Relaxed point defects in SnGe7Te8 (R3m)

Each is one defect in a periodic cell, named by the atoms that it adds and removes. Nearby atoms may have rearranged, and its site needn't be the most stable one. Unless it was free, the lattice is the bulk crystal's, which may come from another functional.

One interstitial K atom (Ge28KSn4Te32, charge +1), loosely relaxed in r2SCAN+rVV10:
65
Lattice="-8.4153 -4.8586 7.2788 0 9.7171 7.2788 -8.4153 4.8586 -7.2788" pbc="T T T"
Te -8.418 7.201 -5.325
Ge -10.388 6.18 -3.677
Ge -6.449 6.172 -3.678
Te -8.424 4.691 -2.385
Te -6.395 8.328 -1.753
Te -10.601 1.17 -1.707
Te -6.234 1.156 -1.709
Te -12.762 4.605 -1.735
Te -4.065 4.602 -1.742
Te -10.438 8.321 -1.742
Te -8.414 11.909 -1.682
Ge -5.847 3.418 -0.151
Ge -12.667 0.154 -0.114
Ge -4.159 0.153 -0.119
Ge -10.997 3.412 -0.126
Ge -8.41 7.65 -0.092
Sn -12.576 7.278 0.05
Sn -4.255 7.274 0.043
Sn -8.415 0.187 0.083
K -8.418 4.751 0.667
Te -10.598 13.163 1.839
Te -6.233 13.167 1.842
Te -12.557 2.316 1.871
Te -4.281 2.322 1.859
Te -8.413 9.475 1.926
Te -14.759 5.887 2.024
Te -2.076 5.884 2.026
Te -12.655 9.594 2.05
Te -4.176 9.587 2.043
Te -8.414 2.207 2.339
Te -10.633 6.044 2.391
Te -6.193 6.027 2.396
Ge -8.414 12.234 3.306
Ge -6.26 8.569 3.55
Ge -8.408 -2.247 3.611
Ge -10.559 8.579 3.551
Ge -10.588 1.399 3.7
Ge -6.234 1.407 3.695
Ge -12.747 5.038 3.774
Ge -4.075 5.034 3.779
Ge -8.405 5.076 3.974
Te -14.679 10.824 5.512
Te -2.155 10.824 5.508
Te -8.418 -0.135 5.629
Te -10.475 3.518 5.666
Te -6.364 3.524 5.666
Te -12.623 7.177 5.683
Te -4.205 7.171 5.685
Te -8.413 7.193 5.769
Sn -8.414 -4.801 7.23
Ge -14.727 6.21 7.228
Ge -2.095 6.207 7.229
Ge -10.453 -1.058 7.268
Ge -6.373 -1.055 7.273
Ge -8.414 2.596 7.307
Ge -10.527 6.235 7.307
Ge -6.293 6.239 7.311
Te -8.415 4.713 9.283
Te -10.515 8.332 9.276
Te -6.312 8.337 9.274
Ge -12.606 7.341 10.794
Ge -4.21 7.344 10.798
Ge -8.41 0.096 10.893
Ge -10.49 3.798 10.903
Ge -6.334 3.805 10.909

One interstitial K atom (Ge28KSn4Te32, charge -1), relaxed in r2SCAN+rVV10:
65
Lattice="-8.4153 -4.8586 7.2788 0 9.7171 7.2788 -8.4153 4.8586 -7.2788" pbc="T T T"
Te -8.397 7.169 -5.368
Ge -10.375 6.145 -3.674
Ge -6.435 6.094 -3.72
Te -8.408 4.673 -2.396
Te -12.73 4.618 -1.769
Te -4.057 4.607 -1.752
Te -10.451 8.303 -1.813
Te -6.396 8.268 -1.84
Te -10.568 1.161 -1.727
Te -8.415 11.884 -1.711
Te -6.232 1.215 -1.634
Ge -12.635 0.149 -0.154
Ge -8.423 7.611 -0.223
Ge -4.161 0.163 -0.117
Ge -11.011 3.419 -0.111
Ge -5.787 3.484 -0.061
Sn -8.408 0.24 0.116
Sn -4.331 7.239 0.067
Sn -12.545 7.292 0.078
K -8.398 4.74 0.644
Te -12.575 2.312 1.841
Te -10.571 13.131 1.81
Te -6.246 13.113 1.798
Te -4.231 2.34 1.873
Te -8.419 9.446 1.868
Te -14.746 5.89 2.002
Te -2.079 5.895 2.001
Te -12.633 9.587 2.035
Te -4.211 9.571 2.051
Te -8.409 2.215 2.412
Te -10.643 6.027 2.392
Te -6.221 6.086 2.465
Ge -8.41 12.179 3.293
Ge -10.519 8.607 3.55
Ge -4.184 -2.353 3.553
Ge -8.416 -2.236 3.626
Ge -6.342 8.66 3.595
Ge -10.621 1.423 3.719
Ge -6.197 1.463 3.723
Ge -12.741 5.008 3.761
Ge -4.091 5.063 3.766
Ge -8.428 5.085 3.991
Te -14.663 10.827 5.485
Te -2.145 10.82 5.497
Te -8.401 -0.126 5.616
Te -10.523 3.503 5.694
Te -6.348 3.536 5.699
Te -12.639 7.157 5.667
Te -4.219 7.207 5.701
Te -8.432 7.216 5.829
Sn -8.404 -4.796 7.221
Ge -14.739 6.147 7.212
Ge -2.118 6.184 7.219
Ge -10.448 -1.064 7.257
Ge -6.342 -1.037 7.282
Ge -8.429 2.596 7.321
Ge -10.559 6.239 7.34
Ge -6.293 6.272 7.353
Te -8.415 4.705 9.294
Te -10.527 8.339 9.289
Te -6.308 8.361 9.296
Ge -12.637 7.326 10.803
Ge -8.418 0.097 10.905
Ge -10.516 3.788 10.903
Ge -6.312 3.81 10.93

One interstitial K atom (Ge28KSn4Te32, atomic moments summing to 0.5 μB), relaxed in r2SCAN+rVV10:
65
Lattice="-8.4153 -4.8586 7.2788 0 9.7171 7.2788 -8.4153 4.8586 -7.2788" pbc="T T T"
Te -8.416 7.187 -5.342
Ge -6.451 6.143 -3.684
Ge -10.384 6.151 -3.683
Te -8.423 4.682 -2.382
Te -4.067 4.609 -1.751
Te -10.445 8.295 -1.779
Te -6.387 8.303 -1.793
Te -10.591 1.177 -1.693
Te -6.24 1.161 -1.693
Te -12.763 4.613 -1.749
Te -8.415 11.901 -1.694
Ge -8.408 7.638 -0.166
Ge -12.659 0.157 -0.126
Ge -4.164 0.158 -0.125
Ge -11.023 3.423 -0.108
Ge -5.819 3.423 -0.126
Sn -8.414 0.22 0.094
Sn -12.548 7.278 0.061
Sn -4.284 7.274 0.053
K -8.417 4.746 0.652
Te -10.586 13.14 1.822
Te -6.242 13.143 1.823
Te -12.58 2.319 1.868
Te -4.26 2.321 1.856
Te -8.414 9.455 1.896
Te -14.756 5.891 2.014
Te -2.077 5.891 2.015
Te -12.64 9.586 2.045
Te -4.19 9.58 2.042
Te -8.415 2.195 2.367
Te -6.189 6.043 2.418
Te -10.638 6.053 2.414
Ge -8.412 12.208 3.306
Ge -8.409 -2.24 3.615
Ge -10.528 8.605 3.561
Ge -6.295 8.597 3.562
Ge -10.613 1.421 3.702
Ge -6.215 1.431 3.701
Ge -12.745 5.034 3.771
Ge -4.078 5.034 3.777
Ge -8.406 5.082 3.986
Te -14.68 10.821 5.505
Te -2.15 10.821 5.501
Te -8.417 -0.131 5.622
Te -10.496 3.514 5.674
Te -6.344 3.52 5.673
Te -12.629 7.178 5.686
Te -4.199 7.177 5.686
Te -8.415 7.206 5.793
Sn -8.412 -4.789 7.234
Ge -14.731 6.183 7.224
Ge -2.094 6.182 7.223
Ge -10.462 -1.049 7.272
Ge -6.366 -1.048 7.272
Ge -8.415 2.599 7.306
Ge -10.542 6.242 7.322
Ge -6.284 6.251 7.327
Te -8.414 4.709 9.286
Te -10.519 8.339 9.28
Te -6.308 8.347 9.277
Ge -12.625 7.339 10.808
Ge -4.193 7.35 10.813
Ge -8.409 0.1 10.91
Ge -10.502 3.805 10.912
Ge -6.321 3.808 10.916
